Relaxed structures from a DFT study of these cases:
- an O vacancy with added 2 H near the interface of amorphous Al2O3 on amorphous InGaZn4O7
- an O vacancy near the interface of amorphous Al2O3 on amorphous InGaZn4O7

They can include metastable forms and reference structures, such as a clean host or a free molecule. Learned potentials proposed many of the starting structures, and made any amorphous part.

A periodic cell (Al52Ga11H2In11O154Zn44, charge +4), relaxed in HSE06:
274
Lattice="11 0 0 0 11 0 0 0 25.5228" pbc="T T T"
Zn 3.571 4.366 0.022
Zn 0.556 1.295 0.149
O 5.521 3.877 0.141
O 8.557 7.72 0.17
Al 10.695 4.552 0.343
Zn 2.265 6.927 0.336
Zn 5.109 8.619 0.348
Zn 10.52 7.863 0.372
Ga 6.671 0.475 0.455
In 7.554 5.81 0.613
O 7.027 9.707 0.555
O 3.222 8.798 0.758
Zn 8.604 2.323 1.345
O 2.996 5.573 1.427
O 6.025 7.178 1.439
O 3.949 1.829 1.663
O 10.413 1.564 1.795
O 7.735 4.005 2.028
O 6.867 1.359 2.057
O 10.843 4.463 2.145
O 0.883 7.574 2.088
In 7.736 8.442 2.096
In 5.683 3.176 2.176
Zn 4.452 6.501 2.353
Zn 1.366 5.679 2.554
O 8.736 6.635 2.614
Zn 2.362 8.881 2.552
Zn 10.631 10.891 2.701
Ga 3.036 0.947 2.996
O 9.492 9.362 2.968
O 1.637 10.673 2.982
Zn 0.32 2.76 3.14
O 4.827 4.841 3.312
Zn 10.437 7.657 3.425
In 8.941 4.809 3.574
O 3.767 7.88 3.614
O 6.932 9.57 3.645
Zn 6.246 0.554 3.724
O 2.151 2.397 3.815
O 4.33 10.941 3.831
O 5.407 2.447 4.227
Zn 5.245 8.925 4.383
O 1.924 5.428 4.47
In 3.418 3.83 4.625
Ga 8.617 10.023 4.6
O 10.239 0.166 4.747
O 10.165 3.373 4.696
Zn 5.749 5.687 4.763
O 0.874 8.393 4.82
Zn 1.033 10.354 4.935
Zn 2.537 7.299 5.018
O 9.893 6.333 5.098
O 7.549 4.958 5.202
O 7.627 0.496 5.306
O 6.299 7.308 5.55
Zn 4.17 0.386 5.707
In 0.329 4.823 5.738
Zn 9.361 1.621 5.814
In 6.444 3.097 5.871
Ga 8.083 6.825 5.879
O 8.8 8.696 5.907
O 4.765 4.481 6.113
O 2.296 0.144 6.207
O 5.078 9.692 6.189
In 10.691 7.936 6.486
O 1.747 3.536 6.633
O 3.126 7.67 6.837
Zn 6.577 10.794 6.814
Zn 1.371 1.636 6.901
O 5.309 1.482 6.99
O 8.051 2.615 7.072
Zn 5.108 7.997 7.087
Zn 2.592 9.538 7.425
O 10.559 1.44 7.514
O 0.433 6.147 7.458
O 8.581 6.869 7.74
O 0.67 9.176 7.739
Zn 4.663 5.085 7.927
Zn 2.155 6.813 8.255
Zn 4.083 1.045 8.49
Zn 6.767 2.126 8.519
Zn 9.589 2.873 8.46
Ga 1.891 3.782 8.479
O 5.548 6.779 8.521
Zn 10.894 10.762 8.484
O 6.788 10.132 8.594
In 8.127 8.642 8.796
O 2.471 2.082 8.9
Zn 7.209 5.723 8.936
O 3.726 10.183 8.869
O 5.907 3.98 8.966
O 3.021 5.116 8.966
Zn 10.173 5.779 8.959
O 0.281 3.936 9.338
O 8.693 4.567 9.348
O 9.417 10.047 9.642
O 5.407 1.46 9.914
O 8.324 2.037 9.852
O 1.105 10.805 10.028
O 2.381 7.423 10.087
O 7.525 7.345 10.329
Zn 5.663 10.464 10.294
Zn 5.551 7.458 10.375
Ga 5.355 3.177 10.556
In 2.771 9.497 10.607
Ga 8.524 0.395 10.651
O 10.37 6.589 10.76
In 1.906 1.505 10.85
Ga 8.344 3.613 10.893
Zn 3.381 5.637 10.936
O 3.67 3.541 11.271
Zn 0.443 4.337 11.251
Ga 0.997 7.171 11.293
O 4.734 8.96 11.26
Zn 10.72 10.033 11.273
O 7.137 10.711 11.536
O 6.698 3.796 11.636
O 9.991 0.807 11.69
Zn 8.801 7.422 11.753
O 4.993 6.246 11.896
O 2.976 0.124 11.987
O 1.117 8.837 11.983
O 9.697 3.926 12.093
O 1.033 2.734 12.214
H 3.569 3.604 12.235
O 1.697 5.654 12.153
O 9.421 9.039 12.64
Zn 6.437 5.322 12.835
Ga 10.226 2.141 12.922
Zn 4.77 7.939 13.007
Zn 7.684 9.801 13.105
O 8.055 6.394 13.431
O 8.368 2.195 13.507
Zn 9.762 5.442 13.5
Zn 0.06 8.771 13.643
Al 3.101 0.019 13.701
H 7.903 1.36 13.676
O 2.974 7.434 13.897
Al 2.071 5.898 13.97
O 0.127 6.855 14.042
Zn 1.825 2.65 14.118
O 6.428 8.466 14.065
O 3.489 1.601 14.212
O 3.01 4.313 14.174
O 0.235 1.428 14.293
Zn 4.756 2.989 14.345
O 6.401 4.14 14.469
O 4.196 9.823 14.452
O 1.625 10.025 14.59
O 7.228 10.824 14.703
O 9.91 4.034 14.796
Al 7.608 7.402 14.926
Ga 8.152 3.351 15.025
Al 2.901 8.73 15.056
Al 5.811 9.902 15.305
Al 0.394 0.186 15.477
O 1.39 5.612 15.678
O 9.152 7.869 15.753
Al 10.977 6.865 15.862
O 9.788 10.479 15.851
O 4.266 5.73 16.003
Al 8.179 0.249 16.108
Al 3.049 4.364 16.121
Al 5.89 4.912 16.098
O 6.766 6.486 16.148
O 8.055 1.945 16.195
O 1.619 3.176 16.161
Al 0.028 4.178 16.247
O 4.741 3.295 16.296
O 5.425 0.233 16.619
O 3.152 8.218 16.663
O 6.348 8.921 16.69
O 7.594 4.263 16.812
O 0.461 8.336 16.803
O 10.194 5.707 16.886
Al 9.815 9.052 16.914
O 0.975 0.557 16.996
Al 5.007 1.821 17.291
O 10.13 3.178 17.354
Al 1.7 1.993 17.514
Al 3.575 6.462 17.511
Al 8.674 5.41 17.674
Al 8.156 2.736 17.8
Al 6.425 7.48 17.795
O 7.826 10.822 17.793
O 3.371 1.538 17.94
O 3.002 4.736 17.882
Al 1.902 8.596 17.914
Al 6.128 10.23 18.02
O 6.345 2.49 18.334
O 5.098 6.449 18.427
O 7.767 6.595 18.582
O 9.628 9.364 18.635
O 2.408 7.118 18.654
O 2.284 10.025 18.819
O 9.054 1.795 19.028
O 1.244 2.88 18.957
Al 10.383 3.058 19.141
O 5.891 8.789 19.061
O 8.973 4.393 19.157
Al 9.039 0.055 19.259
O 5.172 0.208 19.312
Al 3.384 0.341 19.261
Al 2.549 4.155 19.487
Al 5.783 3.127 19.859
Al 10.049 8.419 20.05
O 3.986 3.108 20.111
O 1.141 5.225 20.072
Al 5.199 5.941 20.128
O 0.779 8.37 20.066
O 6.456 4.721 20.173
Al 8.14 5.582 20.233
O 10.735 0.183 20.288
Al 2.039 6.894 20.36
Al 1.237 10.099 20.429
O 9.375 6.906 20.456
O 7.8 10.784 20.544
O 3.569 5.564 20.626
Al 5.018 8.643 20.593
O 2.495 0.381 20.796
Al 6.16 0.349 20.906
O 10.614 2.995 20.95
O 3.297 8.305 20.981
O 5.91 2.061 21.234
O 5.858 7.179 21.199
Al 0.63 4.326 21.465
O 9.545 9.118 21.611
O 5.277 10.002 21.637
Al 10.78 1.382 21.671
Al 4.205 2.619 21.885
O 2.246 3.705 22.063
O 8.391 5.533 22.066
O 1.832 6.583 22.142
Al 9.051 7.271 22.19
Al 8.45 10.439 22.21
O 0.993 10 22.352
O 9.256 1.095 22.497
Al 3.305 5.313 22.532
Al 2.369 0.277 22.59
O 3.955 1.125 22.807
O 4.723 4.075 22.816
Al 2.975 8.045 22.752
O 1.081 1.567 22.947
O 6.865 0.277 22.958
O 10.814 4.761 22.983
O 7.649 7.914 22.994
Al 5.985 7.21 23.087
O 4.218 6.81 23.156
O 10.45 7.453 23.284
O 7.577 3.358 23.39
Al 8.983 4.548 23.359
Al 10.654 9.265 23.371
Al 5.074 10.54 23.376
Al 7.913 1.633 23.504
O 3.277 9.807 23.489
Al 0.829 6.314 23.663
Al 1.652 3.23 23.788
O 9.003 9.906 23.87
Al 6.061 4.196 23.976
O 2.287 5.067 24.093
O 5.774 8.847 24.073
O 6.535 5.863 24.207
O 1.935 7.836 24.211
Al 7.723 8.866 24.532
O 3.027 2.712 24.758
Al 2.133 9.537 24.996
O 5.066 0.376 25.068
O 0.407 3.136 25.114
O 9.083 4.705 25.14
O 0.312 9.508 25.087
O 8.037 1.445 25.229
O 0.357 6.114 25.433
O 2.184 0.282 25.493
Al 3.628 1.307 25.519

A periodic cell (Al52Ga11H2In11O154Zn44, charge +4), relaxed in HSE06:
274
Lattice="11 0 0 0 11 0 0 0 25.5228" pbc="T T T"
O 2.171 0.28 0.002
Al 3.61 1.307 0.042
Zn 3.565 4.375 0.02
Zn 0.541 1.293 0.157
O 5.528 3.895 0.155
O 8.534 7.697 0.176
Al 10.685 4.548 0.346
Zn 10.499 7.862 0.317
Zn 2.232 6.945 0.376
Zn 5.106 8.62 0.358
Ga 6.666 0.475 0.467
In 7.515 5.783 0.595
O 7.019 9.705 0.564
O 3.228 8.81 0.772
Zn 8.6 2.331 1.363
O 2.991 5.568 1.433
O 6.029 7.16 1.446
O 3.907 1.839 1.713
O 10.41 1.569 1.811
O 7.733 4.021 2.05
O 0.917 7.564 2.045
O 6.85 1.371 2.07
In 7.738 8.429 2.098
In 5.67 3.178 2.194
O 10.842 4.461 2.152
Zn 4.446 6.496 2.355
Zn 1.369 5.67 2.572
Zn 2.367 8.88 2.573
O 8.781 6.67 2.692
Zn 10.66 10.903 2.74
O 9.485 9.391 2.941
O 1.633 10.647 3.04
Ga 3.017 0.922 3.053
Zn 0.32 2.763 3.144
O 4.82 4.838 3.322
Zn 10.446 7.679 3.357
In 8.95 4.813 3.605
O 3.768 7.862 3.631
O 6.922 9.556 3.639
Zn 6.241 0.542 3.727
O 4.346 10.928 3.846
O 2.121 2.362 3.911
O 5.367 2.45 4.264
Zn 5.238 8.921 4.395
O 1.929 5.386 4.485
In 3.439 3.809 4.636
Ga 8.606 10.006 4.585
O 10.186 3.35 4.721
O 0.845 8.284 4.747
O 10.232 0.147 4.767
Zn 5.723 5.687 4.781
Zn 2.538 7.263 5.029
Zn 0.977 10.233 5.049
O 7.517 4.939 5.204
O 9.875 6.233 5.18
O 7.611 0.481 5.303
O 6.277 7.297 5.575
Zn 4.196 0.4 5.729
Zn 9.323 1.622 5.78
In 0.355 4.8 5.785
In 6.41 3.105 5.91
Ga 8.061 6.803 5.88
O 8.787 8.652 5.853
O 2.324 0.18 6.152
O 4.746 4.492 6.154
O 5.079 9.683 6.201
In 10.667 7.861 6.447
Zn 1.293 1.686 6.544
O 1.791 3.536 6.709
Zn 6.56 10.795 6.825
O 3.108 7.66 6.852
O 5.291 1.486 7.048
O 8.043 2.6 7.065
Zn 5.087 7.988 7.104
O 0.617 9.391 7.334
O 10.595 1.516 7.443
Zn 2.58 9.56 7.415
O 0.491 6.171 7.491
O 8.592 6.891 7.736
Zn 4.667 5.045 7.995
Zn 2.259 6.714 8.291
Zn 10.868 10.805 8.349
Zn 9.606 2.921 8.395
Zn 6.802 2.078 8.524
O 5.547 6.77 8.543
Zn 4.06 1.042 8.595
Ga 1.929 3.663 8.572
O 6.809 10.163 8.613
In 8.122 8.652 8.775
O 3.74 10.156 8.825
Zn 7.228 5.735 8.941
O 5.963 3.961 8.973
Zn 10.238 5.798 8.973
O 3.053 5.023 9.104
O 2.541 2.082 9.222
O 8.747 4.603 9.294
O 0.293 3.923 9.357
O 9.44 10.07 9.576
O 8.416 2.066 9.839
O 1.085 10.572 9.873
O 5.493 1.445 9.95
O 2.453 7.436 10.072
O 7.556 7.37 10.331
Zn 5.569 7.485 10.38
Zn 5.806 10.506 10.372
Ga 8.681 0.448 10.644
Ga 5.494 3.156 10.592
In 2.858 9.489 10.592
O 10.427 6.645 10.745
In 1.497 1.288 10.875
Ga 8.465 3.661 10.851
Zn 3.477 5.524 11.11
Zn 10.715 9.852 11.157
Zn 0.537 4.346 11.251
Ga 1.084 7.163 11.277
O 4.827 9.033 11.278
O 10.264 0.889 11.566
O 6.847 3.886 11.593
O 7.308 10.803 11.576
O 4.104 3.623 11.72
H 3.336 3.044 11.764
Zn 8.841 7.428 11.752
O 5.061 6.321 11.926
O 2.852 0.11 11.977
O 1.177 8.819 11.983
O 9.79 3.946 12.088
O 1.168 2.781 12.223
O 1.746 5.663 12.175
O 9.487 9.072 12.609
Zn 6.508 5.367 12.813
Ga 10.278 2.193 12.936
Zn 4.789 7.98 13.036
Zn 7.742 9.803 13.129
O 8.116 6.437 13.432
O 8.419 2.18 13.456
Zn 9.801 5.458 13.518
H 7.94 1.35 13.61
Zn 0.134 8.795 13.633
Al 3.09 0.044 13.683
O 2.982 7.454 13.921
Al 2.044 5.939 14.028
Zn 4.644 3.171 14.123
O 0.157 6.872 14.053
O 6.463 8.488 14.063
O 3.501 1.618 14.192
Zn 1.85 2.669 14.155
O 0.263 1.425 14.273
O 2.956 4.373 14.255
O 6.43 4.181 14.424
O 4.203 9.841 14.428
O 1.625 10.033 14.605
O 7.242 10.835 14.7
O 9.922 4.016 14.778
Al 7.627 7.42 14.937
Ga 8.142 3.356 14.984
Al 2.915 8.757 15.072
Al 5.816 9.927 15.3
Al 0.401 0.201 15.483
O 1.358 5.656 15.74
O 9.164 7.91 15.751
Al 10.959 6.897 15.883
O 9.792 10.508 15.856
O 4.28 5.755 16.024
Al 8.182 0.268 16.106
Al 3.076 4.362 16.144
Al 5.895 4.915 16.06
O 8.063 1.963 16.166
O 1.611 3.2 16.18
O 4.736 3.312 16.198
O 6.787 6.494 16.15
Al 0.024 4.208 16.256
O 5.42 0.244 16.605
O 3.155 8.245 16.679
O 6.332 8.934 16.686
O 7.576 4.264 16.796
O 0.453 8.361 16.825
O 10.136 5.724 16.857
Al 9.816 9.087 16.925
O 0.972 0.577 17.003
Al 4.99 1.856 17.207
O 10.129 3.193 17.354
Al 1.692 2.015 17.522
Al 3.572 6.474 17.522
Al 8.63 5.425 17.662
Al 8.144 2.748 17.779
Al 6.414 7.501 17.802
O 7.819 10.842 17.788
O 3.376 1.563 17.919
O 3.028 4.734 17.902
Al 1.898 8.61 17.928
Al 6.117 10.252 18.016
O 6.318 2.501 18.293
O 5.083 6.489 18.449
O 7.747 6.608 18.593
O 9.614 9.384 18.646
O 2.392 7.121 18.655
O 2.283 10.046 18.819
O 9.034 1.813 19.02
O 1.236 2.889 18.971
Al 10.367 3.074 19.141
O 8.958 4.41 19.146
O 5.905 8.812 19.067
Al 9.027 0.074 19.264
O 5.163 0.209 19.32
Al 3.383 0.372 19.251
Al 2.545 4.16 19.502
Al 5.769 3.122 19.831
O 3.976 3.101 20.116
O 1.131 5.235 20.078
Al 5.191 5.944 20.132
O 0.774 8.388 20.059
Al 10.042 8.434 20.055
O 6.441 4.718 20.162
Al 8.128 5.592 20.229
O 10.726 0.201 20.288
Al 2.031 6.902 20.364
Al 1.234 10.12 20.422
O 9.365 6.921 20.46
O 3.561 5.562 20.632
Al 5.017 8.651 20.591
O 7.797 10.796 20.555
O 2.493 0.402 20.791
Al 6.15 0.349 20.901
O 10.594 3.004 20.954
O 3.296 8.308 20.984
O 5.915 2.064 21.218
O 5.855 7.183 21.199
Al 0.616 4.332 21.468
O 9.546 9.13 21.623
O 5.281 10.001 21.648
Al 10.774 1.392 21.676
Al 4.219 2.612 21.878
O 2.229 3.712 22.064
O 8.383 5.534 22.063
O 1.825 6.594 22.147
Al 9.046 7.271 22.195
Al 8.44 10.446 22.221
O 0.994 10.007 22.342
O 9.257 1.096 22.514
Al 3.295 5.311 22.532
Al 2.37 0.281 22.584
O 3.961 1.124 22.802
O 4.712 4.067 22.82
Al 2.971 8.047 22.758
O 6.859 0.284 22.978
O 1.081 1.569 22.951
O 10.8 4.772 22.985
O 7.643 7.914 22.997
Al 5.976 7.213 23.082
O 4.212 6.808 23.154
O 10.446 7.46 23.292
O 7.569 3.356 23.394
Al 8.975 4.549 23.357
Al 10.649 9.276 23.356
Al 5.067 10.551 23.386
Al 7.913 1.634 23.521
O 3.269 9.815 23.497
Al 0.828 6.314 23.668
Al 1.656 3.224 23.792
O 8.992 9.903 23.881
Al 6.05 4.19 23.973
O 2.281 5.061 24.094
O 5.768 8.848 24.081
O 6.524 5.858 24.192
O 1.94 7.832 24.227
Al 7.709 8.862 24.537
O 3.029 2.707 24.773
Al 2.131 9.539 25.006
O 5.052 0.387 25.091
O 0.402 3.134 25.115
O 9.069 4.696 25.144
O 0.307 9.514 25.071
O 8.031 1.452 25.248
O 0.34 6.107 25.428

A periodic cell (Al52Ga11H2In11O154Zn44, charge +2), relaxed in HSE06:
274
Lattice="11 0 0 0 11 0 0 0 25.5228" pbc="T T T"
Al 3.633 1.338 -0.001
Zn 3.567 4.381 0.028
Zn 0.566 1.335 0.14
O 5.518 3.892 0.158
O 8.571 7.758 0.169
Al 10.704 4.586 0.339
Zn 2.276 6.945 0.335
Zn 5.103 8.634 0.349
Zn 10.532 7.899 0.41
Ga 6.668 0.496 0.459
O 7.017 9.728 0.557
In 7.585 5.838 0.651
O 3.216 8.827 0.767
Zn 8.62 2.322 1.367
O 3.005 5.595 1.434
O 6.017 7.204 1.431
O 3.943 1.861 1.663
O 10.434 1.573 1.793
O 6.873 1.365 2.065
O 7.757 3.992 2.051
O 10.863 4.484 2.136
O 0.868 7.597 2.111
In 7.745 8.46 2.095
In 5.702 3.192 2.199
Zn 4.468 6.512 2.374
Zn 1.373 5.709 2.57
O 8.679 6.613 2.571
Zn 2.369 8.891 2.58
Zn 10.681 10.902 2.719
O 9.516 9.375 2.935
Ga 3.04 0.962 3.003
O 1.653 10.68 3.016
Zn 0.327 2.785 3.142
O 4.863 4.865 3.336
Zn 10.456 7.69 3.506
In 8.938 4.825 3.611
O 3.773 7.888 3.624
O 6.941 9.584 3.636
Zn 6.262 0.558 3.74
O 2.165 2.426 3.808
O 4.351 10.958 3.796
O 5.434 2.459 4.24
Zn 5.268 8.905 4.406
O 1.965 5.449 4.467
In 3.438 3.847 4.626
Ga 8.64 10.041 4.574
O 10.257 0.185 4.744
O 10.191 3.379 4.702
Zn 5.761 5.694 4.834
O 0.889 8.388 4.869
O 9.913 6.306 5.038
Zn 1.03 10.346 5.041
Zn 2.573 7.33 5.08
O 7.645 0.475 5.33
O 7.556 4.949 5.253
O 6.334 7.335 5.565
Zn 4.207 0.425 5.673
In 0.364 4.845 5.729
O 8.879 8.659 5.769
Zn 9.4 1.615 5.856
In 6.448 3.077 5.925
Ga 8.118 6.863 5.895
O 4.759 4.467 6.135
O 2.351 0.21 6.199
O 5.047 9.718 6.16
In 10.697 7.968 6.58
O 1.777 3.578 6.676
Zn 6.605 10.732 6.84
Zn 1.426 1.672 6.929
O 3.206 7.715 6.871
O 5.356 1.45 6.964
O 8.082 2.569 7.099
Zn 5.273 8.111 7.208
O 0.517 6.17 7.405
Zn 2.678 9.576 7.445
O 10.613 1.504 7.538
O 0.699 9.399 7.6
O 8.715 6.937 7.714
Zn 4.609 5.063 7.955
Zn 2.232 6.823 8.262
O 6.667 9.626 8.423
Zn 4.149 1.148 8.481
Zn 9.671 2.897 8.528
Ga 1.882 3.829 8.531
O 5.546 6.697 8.493
Zn 6.922 2.201 8.603
Zn 10.95 10.85 8.59
O 5.867 3.921 8.936
Zn 10.157 5.776 8.896
O 3.726 10.306 8.932
O 2.53 2.147 8.95
Zn 7.168 5.64 8.957
O 3.021 5.13 9.103
In 8.259 8.516 9.103
O 8.677 4.506 9.242
O 0.288 4.015 9.392
O 9.393 10.163 9.637
O 5.586 1.408 9.848
O 8.503 2.077 10.04
O 2.312 7.659 9.959
Zn 5.596 10.287 10.075
O 1.048 10.956 10.207
O 10.363 7.133 10.263
Zn 5.439 7.329 10.35
O 7.444 7.111 10.394
Ga 5.344 3.108 10.553
In 2.72 9.584 10.681
Ga 8.454 0.392 10.751
In 2.088 1.639 10.965
Ga 8.395 3.727 10.996
Ga 0.966 7.262 11.121
Zn 3.34 5.29 11.173
O 4.674 8.878 11.2
Zn 10.663 9.938 11.326
O 7.055 10.468 11.336
Zn 0.356 4.412 11.369
O 3.772 3.3 11.496
O 6.674 3.87 11.566
Zn 8.878 6.908 11.72
O 9.547 4.938 11.778
O 4.91 6.169 11.898
O 3.03 0.156 12.049
O 9.656 0.394 12.137
O 0.69 2.661 12.11
O 1.625 5.77 12.087
O 1.021 8.804 12.108
O 9.216 8.673 12.528
Zn 6.39 5.359 12.83
Ga 10.205 1.856 13.029
Zn 4.761 7.936 12.95
Zn 7.614 9.678 12.984
O 8.649 2.851 13.141
H 5.974 1.663 13.447
Zn 4.301 3.308 13.493
O 7.995 6.202 13.623
Zn 10.684 8.417 13.641
Zn 9.317 4.803 13.75
Al 3.055 0.098 13.78
O 3.107 7.486 13.909
O 6.378 8.389 14.047
Zn 1.505 2.904 14.15
Al 2.048 6.064 14.062
O 3.205 1.762 14.174
Ga 7.13 2.435 14.174
O 2.839 4.445 14.208
O 0.234 1.365 14.402
O 6.127 4.087 14.385
O 0.462 6.92 14.375
O 4.24 9.915 14.416
O 10.865 4.137 14.512
O 7.278 10.669 14.65
O 1.757 10.127 14.728
Al 7.633 7.42 14.914
Al 2.964 8.796 15.046
Al 5.822 9.848 15.269
H 3.837 2.24 15.356
Al 0.479 0.136 15.57
O 9.101 7.983 15.719
O 7.897 1.928 15.822
O 9.843 10.486 15.887
Al 8.222 0.217 15.989
Al 6.115 4.964 15.981
O 4.287 2.847 16.057
O 4.462 5.499 16.116
O 1.952 5.925 16.051
Al 0.386 6.764 16.124
Al 10.933 3.99 16.233
Al 3.067 4.327 16.164
O 6.837 6.542 16.174
O 1.57 3.24 16.313
O 5.357 0.169 16.598
O 3.232 8.299 16.667
O 6.349 8.926 16.696
O 10.258 5.606 16.784
O 7.532 4.283 16.898
Al 9.82 9.033 16.916
O 0.466 8.333 16.971
O 0.912 0.599 17.121
Al 4.873 1.704 17.284
O 9.914 3.077 17.263
Al 3.529 6.39 17.448
Al 8.056 2.649 17.491
Al 1.665 2.023 17.623
Al 8.7 5.396 17.646
O 7.811 10.949 17.708
Al 6.437 7.491 17.793
Al 1.994 8.62 17.915
O 3.149 4.629 17.982
Al 6.147 10.235 17.978
O 3.299 1.51 18.066
O 6.209 2.492 18.167
O 5.038 6.587 18.453
O 7.798 6.61 18.558
O 2.395 7.106 18.637
O 9.571 9.426 18.633
O 2.299 10.014 18.877
O 8.862 1.889 18.995
O 1.112 2.96 18.99
Al 10.233 3.096 19.137
O 6.013 8.839 19.093
Al 9.001 0.134 19.21
O 9.156 4.568 19.189
O 5.179 0.211 19.299
Al 3.393 0.309 19.331
Al 2.546 4.177 19.557
Al 5.776 3.132 19.745
O 6.465 4.723 20.082
O 1.139 5.289 20.091
Al 5.194 5.945 20.087
O 0.76 8.408 20.126
Al 10.03 8.504 20.054
O 3.991 3.099 20.157
Al 8.157 5.652 20.195
O 10.713 0.251 20.265
Al 2.033 6.933 20.354
Al 1.208 10.138 20.445
O 9.334 7.01 20.467
O 7.821 10.815 20.537
O 3.581 5.566 20.648
Al 5.071 8.634 20.575
O 2.475 0.402 20.828
Al 6.179 0.355 20.87
O 10.528 3.024 20.97
O 3.342 8.312 20.972
O 5.98 2.082 21.153
O 5.881 7.157 21.196
Al 0.563 4.363 21.438
O 9.559 9.184 21.642
O 5.306 10.008 21.624
Al 10.775 1.421 21.674
Al 4.335 2.614 21.872
O 2.179 3.779 22.047
O 8.382 5.572 22.049
O 1.85 6.641 22.149
Al 9.05 7.312 22.194
Al 8.453 10.486 22.215
O 0.969 10.068 22.374
O 9.264 1.124 22.521
Al 3.295 5.326 22.517
Al 2.371 0.317 22.608
Al 3 8.058 22.744
O 3.997 1.139 22.782
O 4.733 4.077 22.831
O 1.088 1.613 22.946
O 6.865 0.318 22.955
O 10.791 4.825 22.977
O 7.649 7.945 23.002
Al 5.996 7.216 23.083
O 4.233 6.816 23.163
O 10.451 7.496 23.287
O 7.573 3.39 23.399
Al 8.969 4.597 23.353
Al 10.64 9.307 23.378
Al 5.085 10.559 23.362
Al 7.917 1.667 23.515
O 3.281 9.836 23.478
Al 0.83 6.356 23.655
Al 1.657 3.271 23.763
O 8.989 9.947 23.889
Al 6.063 4.225 24.002
O 2.294 5.096 24.096
O 5.77 8.87 24.071
O 6.555 5.885 24.224
O 1.954 7.867 24.215
Al 7.721 8.892 24.54
O 3.029 2.732 24.739
Al 2.135 9.559 24.993
O 5.067 0.405 25.062
O 0.414 3.174 25.099
O 9.088 4.737 25.139
O 0.315 9.535 25.092
O 8.031 1.475 25.238
O 0.365 6.151 25.431
O 2.189 0.312 25.473
